Relaxed structures: I41/amd Sn(100) on P6/mmm AlB2(0001)

5 cells of Sn(100) on 12 of AlB2(0001), with [010] along [11-20]; the film is strained by +2.4% and −2.5% in the plane and +0.0% along its normal. The learned potential PET-MAD placed the film on the substrate, for up to three pairs of terminations. DFT then relaxed up to 6 Å on each side of the interface, with the rest of the substrate held and the rest of the film rigid, and the same atoms of each slab alone.

The interface (Al48B96Sn40), relaxed in r2SCAN+rVV10:
184
Lattice="-5.9766 0 0 0 -15.5278 0 0 0 35.84" pbc="T T F"
B -4.469 -14.654 6.718
B -1.481 -14.654 6.718
B -5.964 -13.791 6.717
B -2.975 -13.791 6.717
B -5.963 -12.066 6.718
B -2.975 -12.066 6.718
B -4.47 -11.203 6.717
B -1.481 -11.203 6.717
B -4.469 -9.478 6.718
B -1.481 -9.478 6.718
B -5.964 -8.615 6.717
B -2.975 -8.615 6.717
B -5.963 -6.89 6.718
B -2.975 -6.89 6.718
B -4.47 -6.027 6.717
B -1.481 -6.027 6.717
B -4.469 -4.302 6.718
B -1.481 -4.302 6.718
B -5.964 -3.439 6.717
B -2.975 -3.439 6.717
B -5.963 -1.714 6.718
B -2.975 -1.714 6.718
B -4.47 -0.851 6.717
B -1.481 -0.851 6.717
Al -5.965 -15.518 8.223
Al -2.977 -15.518 8.223
Al -4.471 -12.93 8.223
Al -1.482 -12.93 8.223
Al -5.965 -10.342 8.223
Al -2.977 -10.342 8.223
Al -4.471 -7.754 8.223
Al -1.482 -7.754 8.223
Al -5.965 -5.166 8.223
Al -2.977 -5.166 8.223
Al -4.471 -2.578 8.223
Al -1.482 -2.578 8.223
B -4.474 -14.665 9.967
B -1.485 -14.665 9.967
B -5.968 -13.802 9.967
B -2.98 -13.802 9.967
B -5.968 -12.077 9.967
B -2.98 -12.077 9.967
B -4.474 -11.214 9.967
B -1.486 -11.214 9.967
B -4.474 -9.489 9.967
B -1.485 -9.489 9.967
B -5.968 -8.626 9.967
B -2.98 -8.626 9.967
B -5.968 -6.901 9.967
B -2.98 -6.901 9.967
B -4.474 -6.038 9.967
B -1.486 -6.038 9.967
B -4.474 -4.313 9.967
B -1.485 -4.313 9.967
B -5.968 -3.45 9.967
B -2.98 -3.45 9.967
B -5.968 -1.725 9.967
B -2.98 -1.725 9.967
B -4.474 -0.862 9.967
B -1.486 -0.862 9.967
Al -4.482 -12.94 11.567
Al -1.494 -12.94 11.567
Al -2.988 -10.352 11.567
Al 0 -10.352 11.567
Al -4.482 -7.764 11.567
Al -1.494 -7.764 11.567
Al -2.988 -5.176 11.567
Al 0 -5.176 11.567
Al -4.482 -2.588 11.567
Al -1.494 -2.588 11.567
Al -2.988 0 11.567
Al 0 0 11.567
B -4.482 -14.665 13.199
B -1.494 -14.665 13.199
B -2.988 -13.803 13.199
B 0 -13.803 13.199
B -2.988 -12.077 13.199
B 0 -12.077 13.199
B -4.482 -11.215 13.199
B -1.494 -11.215 13.199
B -4.482 -9.489 13.199
B -1.494 -9.489 13.199
B -2.988 -8.627 13.199
B 0 -8.627 13.199
B -2.988 -6.901 13.199
B 0 -6.901 13.199
B -4.482 -6.039 13.199
B -1.494 -6.039 13.199
B -4.482 -4.313 13.199
B -1.494 -4.313 13.199
B -2.988 -3.451 13.199
B 0 -3.451 13.199
B -2.988 -1.725 13.199
B 0 -1.725 13.199
B -4.482 -0.863 13.199
B -1.494 -0.863 13.199
Al -4.486 -12.936 14.832
Al -1.498 -12.937 14.831
Al -2.991 -10.344 14.847
Al -0.004 -10.344 14.84
Al -4.487 -7.764 14.849
Al -1.499 -7.765 14.849
Al -2.992 -5.186 14.841
Al -0.003 -5.185 14.848
Al -4.487 -2.592 14.832
Al -1.498 -2.593 14.832
Al -2.992 0.001 14.833
Al -0.004 -0.003 14.833
B -2.995 -13.802 16.438
B -0.007 -13.805 16.443
B -2.995 -12.087 16.446
B -0.008 -12.083 16.423
B -0.007 -8.628 16.448
B -2.995 -6.904 16.448
B -2.996 -3.45 16.425
B -0.007 -3.443 16.446
B -2.996 -1.726 16.442
B -0.007 -1.729 16.441
B -4.489 -14.667 16.466
B -1.501 -14.668 16.462
B -4.491 -11.221 16.491
B -1.5 -11.221 16.492
B -4.492 -9.487 16.474
B -1.499 -9.486 16.476
B -2.995 -8.624 16.479
B -0.007 -6.908 16.48
B -4.487 -6.046 16.478
B -1.503 -6.045 16.476
B -4.488 -4.31 16.492
B -1.502 -4.31 16.492
B -4.489 -0.864 16.461
B -1.501 -0.864 16.464
Al -0.007 -15.525 18.111
Al -4.505 -12.955 18.134
Al -1.498 -12.961 18.137
Al -2.998 -10.37 18.116
Al -0.009 -10.39 18.114
Al -0.01 -5.161 18.115
Al -2.998 -5.144 18.116
Al -4.483 -2.571 18.14
Al -1.52 -2.575 18.137
Al -2.995 -0.007 18.114
Al -4.487 -7.774 18.2
Al -1.497 -7.761 18.2
Sn -0.091 -9.056 20.646
Sn -3.073 -6.516 20.641
Sn -3.037 -12.704 20.657
Sn -0.05 -12.201 20.651
Sn -3.038 -3.371 20.655
Sn -0.049 -2.87 20.653
Sn -3.082 -9.574 20.842
Sn -0.087 -5.999 20.827
Sn -0.107 -15.303 20.912
Sn -3.096 -0.27 20.914
Sn -0.087 -14.107 23.744
Sn -3.075 -13.857 23.654
Sn -0.088 -11.021 23.659
Sn -3.077 -10.768 23.712
Sn -0.085 -7.935 23.678
Sn -3.074 -7.64 23.677
Sn -0.089 -4.81 23.706
Sn -3.076 -4.554 23.66
Sn -0.087 -1.72 23.652
Sn -3.075 -1.469 23.745
Sn -0.087 -15.404 26.575
Sn -3.071 -12.597 26.58
Sn -0.087 -12.298 26.575
Sn -3.071 -9.491 26.58
Sn -0.087 -9.193 26.575
Sn -3.071 -6.386 26.58
Sn -0.087 -6.087 26.575
Sn -3.071 -3.28 26.58
Sn -0.087 -2.982 26.575
Sn -3.071 -0.175 26.58
Sn -0.092 -14.049 29.337
Sn -3.084 -13.948 29.342
Sn -0.092 -10.943 29.337
Sn -3.084 -10.842 29.342
Sn -0.092 -7.838 29.337
Sn -3.084 -7.737 29.342
Sn -0.092 -4.732 29.337
Sn -3.084 -4.631 29.342
Sn -0.092 -1.627 29.337
Sn -3.084 -1.526 29.342

The strained slab of I41/amd Sn(100) alone (Sn40), relaxed in r2SCAN+rVV10:
40
Lattice="-5.9766 0 0 0 -15.5278 0 0 0 21.6" pbc="T T F"
Sn -3.093 -12.421 6.624
Sn -0.105 -12.445 6.626
Sn -3.095 -9.315 6.625
Sn -0.107 -9.339 6.625
Sn -3.094 -6.21 6.627
Sn -0.106 -6.233 6.622
Sn -3.097 -3.104 6.624
Sn -0.108 -3.128 6.625
Sn -3.094 0.001 6.624
Sn -0.105 -0.022 6.625
Sn -0.104 -14.03 9.315
Sn -3.093 -13.941 9.313
Sn -0.103 -10.924 9.315
Sn -3.092 -10.836 9.314
Sn -0.102 -7.818 9.311
Sn -3.09 -7.731 9.315
Sn -0.101 -4.714 9.313
Sn -3.09 -4.623 9.314
Sn -0.101 -1.609 9.314
Sn -3.089 -1.519 9.313
Sn -0.107 -15.398 12.274
Sn -3.091 -12.591 12.279
Sn -0.107 -12.292 12.274
Sn -3.091 -9.485 12.279
Sn -0.107 -9.187 12.274
Sn -3.091 -6.38 12.279
Sn -0.107 -6.081 12.274
Sn -3.091 -3.274 12.279
Sn -0.107 -2.976 12.274
Sn -3.091 -0.169 12.279
Sn -0.113 -14.043 15.036
Sn -3.104 -13.942 15.041
Sn -0.113 -10.937 15.036
Sn -3.104 -10.837 15.041
Sn -0.113 -7.832 15.036
Sn -3.104 -7.731 15.041
Sn -0.113 -4.726 15.036
Sn -3.104 -4.625 15.041
Sn -0.113 -1.621 15.036
Sn -3.104 -1.52 15.041

The interface (Al48B96Sn40), relaxed in r2SCAN+rVV10:
184
Lattice="-5.9766 0 0 0 -15.5278 0 0 0 35.84" pbc="T T F"
Al -5.972 -15.519 6.751
Al -2.984 -15.519 6.751
Al -4.478 -12.931 6.751
Al -1.49 -12.931 6.751
Al -5.972 -10.343 6.751
Al -2.984 -10.343 6.751
Al -4.478 -7.755 6.751
Al -1.49 -7.755 6.751
Al -5.972 -5.167 6.751
Al -2.984 -5.167 6.751
Al -4.478 -2.579 6.751
Al -1.49 -2.579 6.751
B -4.476 -14.662 8.533
B -1.488 -14.662 8.533
B -5.972 -13.799 8.533
B -2.983 -13.799 8.533
B -5.97 -12.074 8.533
B -2.982 -12.074 8.533
B -4.478 -11.211 8.533
B -1.489 -11.211 8.533
B -4.476 -9.486 8.533
B -1.488 -9.486 8.533
B -5.972 -8.623 8.533
B -2.983 -8.623 8.533
B -5.97 -6.898 8.533
B -2.982 -6.898 8.533
B -4.478 -6.035 8.533
B -1.489 -6.035 8.533
B -4.476 -4.31 8.533
B -1.488 -4.31 8.533
B -5.972 -3.447 8.533
B -2.983 -3.447 8.533
B -5.97 -1.722 8.533
B -2.982 -1.722 8.533
B -4.478 -0.859 8.533
B -1.489 -0.859 8.533
Al -2.99 -15.524 10.122
Al -0.001 -15.524 10.122
Al -4.484 -12.936 10.122
Al -1.496 -12.936 10.122
Al -2.99 -10.348 10.122
Al -0.001 -10.348 10.122
Al -4.484 -7.76 10.122
Al -1.496 -7.76 10.122
Al -2.99 -5.172 10.122
Al -0.001 -5.172 10.122
Al -4.484 -2.584 10.122
Al -1.496 -2.584 10.122
B -4.482 -14.665 11.747
B -1.494 -14.665 11.747
B -2.988 -13.803 11.747
B 0 -13.803 11.747
B -2.988 -12.077 11.747
B 0 -12.077 11.747
B -4.482 -11.215 11.747
B -1.494 -11.215 11.747
B -4.482 -9.489 11.747
B -1.494 -9.489 11.747
B -2.988 -8.627 11.747
B 0 -8.627 11.747
B -2.988 -6.901 11.747
B 0 -6.901 11.747
B -4.482 -6.039 11.747
B -1.494 -6.039 11.747
B -4.482 -4.313 11.747
B -1.494 -4.313 11.747
B -2.988 -3.451 11.747
B 0 -3.451 11.747
B -2.988 -1.725 11.747
B 0 -1.725 11.747
B -4.482 -0.863 11.747
B -1.494 -0.863 11.747
Al -4.482 -12.94 13.38
Al -1.494 -12.94 13.38
Al -2.988 -10.352 13.38
Al 0 -10.352 13.38
Al -4.482 -7.764 13.38
Al -1.494 -7.764 13.38
Al -2.988 -5.176 13.38
Al 0 -5.176 13.38
Al -4.482 -2.588 13.38
Al -1.494 -2.588 13.38
Al -2.988 0 13.38
Al 0 0 13.38
B -4.483 -14.667 14.987
B -1.494 -14.668 14.987
B -2.99 -13.803 14.979
B -0.002 -13.803 14.98
B -2.99 -12.08 14.977
B -0.002 -12.08 14.977
B -4.482 -11.216 14.989
B -1.494 -11.216 14.989
B -4.483 -9.491 14.972
B -1.494 -9.491 14.971
B -2.989 -8.629 14.994
B 0 -8.629 14.993
B -2.99 -6.902 14.977
B -0.001 -6.901 14.977
B -4.485 -6.041 14.986
B -1.497 -6.042 14.985
B -4.486 -4.313 14.988
B -1.497 -4.314 14.989
B -2.99 -3.454 14.975
B -0.002 -3.453 14.974
B -2.989 -1.726 14.993
B -0.001 -1.726 14.993
B -4.483 -0.864 14.972
B -1.495 -0.863 14.972
Al -4.484 -12.945 16.691
Al -1.496 -12.943 16.692
Al -2.994 -10.353 16.689
Al -0.006 -10.352 16.691
Al -4.479 -7.761 16.69
Al -1.491 -7.762 16.693
Al -3.005 -5.18 16.696
Al -0.017 -5.181 16.695
Al -4.481 -2.597 16.692
Al -1.493 -2.598 16.689
Al -2.995 -0.005 16.692
Al -0.007 -0.004 16.69
B -2.993 -13.811 18.148
B -0.002 -13.812 18.149
B -2.99 -12.074 18.146
B -0.004 -12.075 18.143
B -1.498 -11.217 18.149
B -4.485 -9.489 18.146
B -1.497 -9.49 18.149
B -2.993 -8.626 18.147
B -0.004 -8.628 18.147
B -2.994 -1.732 18.146
B -0.006 -1.733 18.146
B -4.487 -0.87 18.148
B -1.499 -0.873 18.143
B -4.487 -14.668 18.151
B -1.496 -14.67 18.155
B -4.483 -11.216 18.152
B -2.996 -6.907 18.153
B -0.007 -6.908 18.151
B -4.488 -6.04 18.153
B -1.499 -6.039 18.154
B -4.489 -4.321 18.154
B -1.501 -4.32 18.152
B -2.997 -3.454 18.153
B -0.009 -3.454 18.152
Sn -3.216 -12.945 20.519
Sn -0.228 -12.792 20.521
Sn -1.234 -0.433 20.549
Sn -4.187 -9.794 20.57
Sn -1.2 -9.692 20.582
Sn -3.631 -6.7 20.575
Sn -0.646 -6.625 20.569
Sn -3.558 -3.615 20.58
Sn -0.567 -3.537 20.579
Sn -4.223 -0.546 20.572
Sn -0.736 -14.458 23.511
Sn -3.723 -14.4 23.517
Sn -0.735 -11.369 23.52
Sn -3.725 -11.315 23.517
Sn -0.729 -8.267 23.534
Sn -3.717 -8.213 23.535
Sn -3.7 -5.085 23.535
Sn -0.712 -5.149 23.535
Sn -3.711 -1.972 23.533
Sn -0.722 -2.024 23.532
Sn -3.715 -13.012 26.397
Sn -0.731 -12.714 26.392
Sn -3.715 -9.906 26.397
Sn -0.731 -9.608 26.392
Sn -3.715 -6.801 26.397
Sn -0.731 -6.502 26.392
Sn -3.715 -3.695 26.397
Sn -0.731 -3.397 26.392
Sn -3.715 -0.59 26.397
Sn -0.731 -0.291 26.392
Sn -0.736 -14.464 29.153
Sn -3.728 -14.363 29.159
Sn -0.736 -11.359 29.153
Sn -3.728 -11.258 29.159
Sn -0.736 -8.253 29.153
Sn -3.728 -8.152 29.159
Sn -0.736 -5.147 29.153
Sn -3.728 -5.046 29.159
Sn -0.736 -2.042 29.153
Sn -3.728 -1.941 29.159
